Relaxed structures: Fm-3m TiN(100) on R-3m Ba3Nb2O8(0001)

10 cells of TiN(100) on 3 of Ba3Nb2O8(0001), with [01-1] along [1-210]; the film is strained by +4.3% and +0.3% in the plane and −0.7% along its normal. The learned potential PET-MAD placed the film on the substrate, for up to three pairs of terminations. DFT then relaxed up to 6 Å on each side of the interface, with the rest of the substrate held and the rest of the film rigid, and the same atoms of each slab alone.

The interface (27 Ba, 60 N, 18 Nb, 72 O and 60 Ti atoms), relaxed in r2SCAN+rVV10:
237
Lattice="6.0061 0 0 -3.003 15.6042 0 0 0 46.08" pbc="T T F"
Ba 6.003 -0.001 6.796
Ba 3 5.2 6.796
Ba -0.003 10.402 6.796
O 2.592 0.047 7.374
O 4.671 2.223 7.388
O 1.748 2.94 7.398
O -0.411 5.249 7.374
O 1.668 7.424 7.388
O -1.255 8.142 7.398
O 2.592 10.45 7.374
O -1.335 12.625 7.388
O 1.748 13.343 7.398
Nb 3.003 1.732 8.008
Nb 0 6.933 8.008
Nb 3.003 12.134 8.008
O 3.012 5.19 9.231
O 0.009 10.392 9.231
O -2.994 15.593 9.231
Ba -0.007 3.478 9.447
Ba 2.996 8.679 9.447
Ba -0.007 13.881 9.447
O 3.01 1.703 9.854
O 0.007 6.904 9.854
O 3.01 12.106 9.854
Nb 0 0 11.077
Nb 3.003 5.202 11.077
Nb 0 10.403 11.077
O 0 1.741 11.692
O 1.495 4.331 11.692
O 4.511 4.331 11.692
O 3.003 6.943 11.692
O -1.508 9.532 11.692
O 1.508 9.532 11.692
O 0 12.144 11.692
O -1.495 14.733 11.692
O 1.495 14.733 11.692
Ba 3.003 1.734 12.388
Ba 0 6.935 12.388
Ba 3.003 12.137 12.388
Ba 0 3.468 13.783
Ba 3.003 8.669 13.783
Ba 0 13.87 13.783
O 1.508 0.871 14.479
O 4.498 0.871 14.479
O 3.003 3.46 14.479
O 1.495 6.072 14.479
O 4.511 6.072 14.479
O 0 8.662 14.479
O -1.508 11.274 14.479
O 1.508 11.274 14.479
O 3.003 13.863 14.479
Nb 0 0 15.104
Nb 3.003 5.201 15.104
Nb 0 10.403 15.104
O 0 3.468 16.344
O 3.003 8.669 16.344
O 0 13.87 16.344
Ba 3.003 1.734 16.644
Ba 0 6.935 16.644
Ba 3.003 12.137 16.644
O 0 0 16.944
O 3.003 5.201 16.944
O 0 10.403 16.944
Nb 0 3.468 18.183
Nb 3.003 8.669 18.183
Nb 0 13.87 18.183
O 3.003 0.008 18.808
O 1.508 2.597 18.808
O 4.498 2.597 18.808
O 0 5.209 18.808
O -1.495 7.798 18.808
O 1.495 7.798 18.808
O 3.003 10.41 18.808
O -1.508 13 18.808
O 1.508 13 18.808
Ba 0 0 19.505
Ba 3.003 5.201 19.505
Ba 0 10.403 19.505
Ba 3.003 1.734 20.899
Ba 0 6.935 20.899
Ba 3.003 12.137 20.899
O 0 1.726 21.596
O 1.508 4.338 21.596
O 4.498 4.338 21.596
O 3.003 6.928 21.596
O -1.495 9.54 21.596
O 1.495 9.54 21.596
O 0 12.129 21.596
O -1.508 14.741 21.596
O 1.508 14.741 21.596
Nb 2.984 8.664 22.216
Nb -0.033 3.462 22.319
Nb -0.02 13.873 22.263
Ba 0.109 0.162 23.679
Ba 3.06 5.333 23.684
O 0.014 5.919 23.721
O 3.436 0.355 23.817
Ba -0.005 10.617 23.849
O 4.919 2.925 23.903
O 1.878 3.009 23.924
O 2.865 11.271 23.93
O 2.809 8.145 23.975
O -0.444 13.233 23.964
Nb 3.065 1.846 24.892
Nb -0.017 6.687 25.443
O 2.599 14.006 25.395
O -0.208 8.531 25.462
Nb 2.889 12.197 25.569
O 1.654 1.069 25.796
Ba 0.221 3.427 26.063
O 4.499 5.96 26.248
Ba -0.015 14.167 26.165
Ba 3.13 8.607 26.293
O 1.45 6.013 26.357
O 4.06 2.221 26.454
O 1.406 11.643 26.511
O -1.597 11.792 26.556
N -0.131 4.046 28.705
N 2.851 4.032 28.719
N 2.89 7.227 28.749
N 2.874 13.44 28.748
N -0.131 0.904 28.764
N 2.852 0.872 28.776
Ti 4.287 2.409 28.753
Ti 4.386 5.631 28.766
Ti 1.412 5.697 28.766
N -0.117 7.215 28.756
N 2.886 10.231 28.755
N -0.121 10.251 28.798
Ti -1.614 11.812 28.753
Ti 1.377 11.785 28.762
N -0.127 13.424 28.769
Ti 1.38 2.411 28.934
Ti -1.569 8.735 29.025
Ti 1.33 8.743 28.995
Ti -1.668 15.007 28.967
Ti 1.416 14.998 28.974
N 4.365 2.502 30.816
Ti -0.151 4.068 30.806
Ti 2.887 4.078 30.827
N 1.377 5.593 30.811
N 4.379 5.596 30.806
N -1.626 11.85 30.833
N 1.378 11.844 30.833
Ti -0.161 0.966 30.901
Ti 2.89 0.95 30.901
N 1.365 2.496 30.868
Ti -0.124 7.089 30.891
Ti 2.883 7.106 30.874
N -1.617 8.727 30.922
N 1.376 8.726 30.904
Ti -0.125 10.373 30.912
Ti 2.881 10.358 30.886
Ti -0.123 13.336 30.861
Ti 2.876 13.326 30.873
N -1.635 14.963 30.888
N 1.375 14.959 30.893
Ti 1.37 2.485 32.933
Ti 4.373 2.482 32.93
Ti 1.375 5.614 32.925
Ti 4.377 5.601 32.926
Ti -1.629 11.847 32.945
Ti 1.378 11.849 32.943
Ti -1.631 14.974 32.95
Ti 1.374 14.981 32.947
N -0.129 0.93 32.985
N 2.873 0.928 32.987
N -0.129 4.048 32.954
N 2.874 4.046 32.955
N -0.125 7.16 32.979
N 2.877 7.162 32.978
Ti -1.628 8.713 32.958
Ti 1.38 8.721 32.957
N -0.125 10.287 32.988
N 2.878 10.286 32.981
N -0.127 13.409 32.975
N 2.876 13.408 32.972
N 1.376 2.485 35.037
N 4.379 2.485 35.037
N 1.376 5.606 35.037
N 4.379 5.606 35.037
N -1.627 8.726 35.037
N 1.376 8.726 35.037
N -1.627 11.847 35.037
N 1.376 11.847 35.037
N -1.627 14.968 35.037
N 1.376 14.968 35.037
Ti -0.128 0.925 35.061
Ti 2.875 0.925 35.061
Ti -0.128 4.046 35.061
Ti 2.875 4.046 35.061
Ti -0.128 7.167 35.061
Ti 2.875 7.167 35.061
Ti -0.128 10.288 35.061
Ti 2.875 10.288 35.061
Ti -0.128 13.408 35.061
Ti 2.875 13.408 35.061
N -0.125 0.924 37.148
N 2.878 0.924 37.148
Ti 1.375 2.484 37.129
Ti 4.378 2.484 37.129
N -0.125 4.045 37.148
N 2.878 4.045 37.148
Ti 1.375 5.604 37.129
Ti 4.378 5.604 37.129
N -0.125 7.165 37.148
N 2.878 7.165 37.148
Ti -1.628 8.725 37.129
Ti 1.375 8.725 37.129
N -0.125 10.286 37.148
N 2.878 10.286 37.148
Ti -1.628 11.846 37.129
Ti 1.375 11.846 37.129
N -0.125 13.407 37.148
N 2.878 13.407 37.148
Ti -1.628 14.967 37.129
Ti 1.375 14.967 37.129
Ti -0.125 0.923 39.107
Ti 2.878 0.923 39.107
Ti -0.125 4.044 39.107
Ti 2.878 4.044 39.107
Ti -0.125 7.164 39.107
Ti 2.878 7.164 39.107
Ti -0.125 10.285 39.107
Ti 2.878 10.285 39.107
Ti -0.125 13.406 39.107
Ti 2.878 13.406 39.107
N 1.378 2.485 39.266
N 4.381 2.485 39.266
N 1.378 5.606 39.266
N 4.381 5.606 39.266
N -1.625 8.727 39.266
N 1.378 8.727 39.266
N -1.625 11.848 39.266
N 1.378 11.848 39.266
N -1.625 14.969 39.266
N 1.378 14.969 39.266

The strained slab of Fm-3m TiN(100) alone (60 N and 60 Ti atoms), relaxed in r2SCAN+rVV10:
120
Lattice="6.0061 0 0 -3.003 15.6042 0 0 0 24" pbc="T T F"
N -0.115 0.94 6.741
N 2.887 0.94 6.741
N -0.115 4.061 6.741
N 2.888 4.061 6.741
N -0.115 7.182 6.741
N 2.888 7.182 6.741
N -0.115 10.303 6.741
N 2.888 10.303 6.741
N -0.115 13.424 6.741
N 2.888 13.424 6.741
Ti 1.387 2.501 6.896
Ti 4.39 2.5 6.895
Ti 1.386 5.621 6.896
Ti 4.389 5.622 6.895
Ti -1.617 8.743 6.895
Ti 1.386 8.742 6.896
Ti -1.617 11.864 6.895
Ti 1.386 11.862 6.895
Ti -1.617 14.984 6.896
Ti 1.386 14.983 6.895
Ti -0.116 0.941 8.884
Ti 2.888 0.94 8.884
N 1.386 2.501 8.852
N 4.389 2.501 8.853
Ti -0.116 4.061 8.884
Ti 2.889 4.061 8.884
N 1.386 5.622 8.852
N 4.389 5.622 8.853
Ti -0.116 7.182 8.884
Ti 2.888 7.182 8.884
N -1.617 8.743 8.852
N 1.386 8.742 8.852
Ti -0.115 10.303 8.884
Ti 2.888 10.303 8.884
N -1.617 11.863 8.852
N 1.386 11.863 8.852
Ti -0.115 13.424 8.884
Ti 2.887 13.424 8.884
N -1.617 14.984 8.852
N 1.386 14.984 8.852
Ti 1.387 2.501 10.937
Ti 4.389 2.501 10.936
Ti 1.386 5.622 10.937
Ti 4.389 5.621 10.936
Ti -1.617 8.742 10.936
Ti 1.386 8.743 10.937
Ti -1.617 11.863 10.936
Ti 1.386 11.864 10.936
Ti -1.617 14.984 10.937
Ti 1.386 14.984 10.936
N -0.115 0.94 10.978
N 2.888 0.94 10.978
N -0.115 4.061 10.978
N 2.888 4.061 10.978
N -0.115 7.182 10.978
N 2.888 7.182 10.978
N -0.115 10.303 10.978
N 2.888 10.303 10.978
N -0.115 13.424 10.978
N 2.888 13.423 10.978
N 1.388 2.501 13.036
N 4.391 2.501 13.036
N 1.388 5.622 13.036
N 4.391 5.622 13.036
N -1.615 8.742 13.036
N 1.388 8.742 13.036
N -1.615 11.863 13.036
N 1.388 11.863 13.036
N -1.615 14.984 13.036
N 1.388 14.984 13.036
Ti -0.116 0.941 13.06
Ti 2.887 0.941 13.06
Ti -0.117 4.062 13.06
Ti 2.887 4.062 13.06
Ti -0.116 7.183 13.06
Ti 2.887 7.183 13.06
Ti -0.116 10.304 13.06
Ti 2.887 10.304 13.06
Ti -0.117 13.425 13.06
Ti 2.887 13.425 13.06
N -0.114 0.94 15.147
N 2.889 0.94 15.147
Ti 1.386 2.5 15.127
Ti 4.389 2.5 15.127
N -0.114 4.061 15.147
N 2.889 4.061 15.147
Ti 1.386 5.621 15.127
Ti 4.389 5.621 15.127
N -0.114 7.181 15.147
N 2.889 7.181 15.147
Ti -1.617 8.741 15.127
Ti 1.386 8.741 15.127
N -0.114 10.302 15.147
N 2.889 10.302 15.147
Ti -1.617 11.862 15.127
Ti 1.386 11.862 15.127
N -0.114 13.423 15.147
N 2.889 13.423 15.147
Ti -1.617 14.983 15.127
Ti 1.386 14.983 15.127
Ti -0.114 0.939 17.105
Ti 2.889 0.939 17.105
Ti -0.114 4.06 17.105
Ti 2.889 4.06 17.105
Ti -0.114 7.18 17.105
Ti 2.889 7.18 17.105
Ti -0.114 10.301 17.105
Ti 2.889 10.301 17.105
Ti -0.114 13.422 17.105
Ti 2.889 13.422 17.105
N 1.39 2.502 17.264
N 4.393 2.502 17.264
N 1.39 5.622 17.264
N 4.393 5.622 17.264
N -1.613 8.743 17.264
N 1.39 8.743 17.264
N -1.613 11.864 17.264
N 1.39 11.864 17.264
N -1.613 14.985 17.264
N 1.39 14.985 17.264
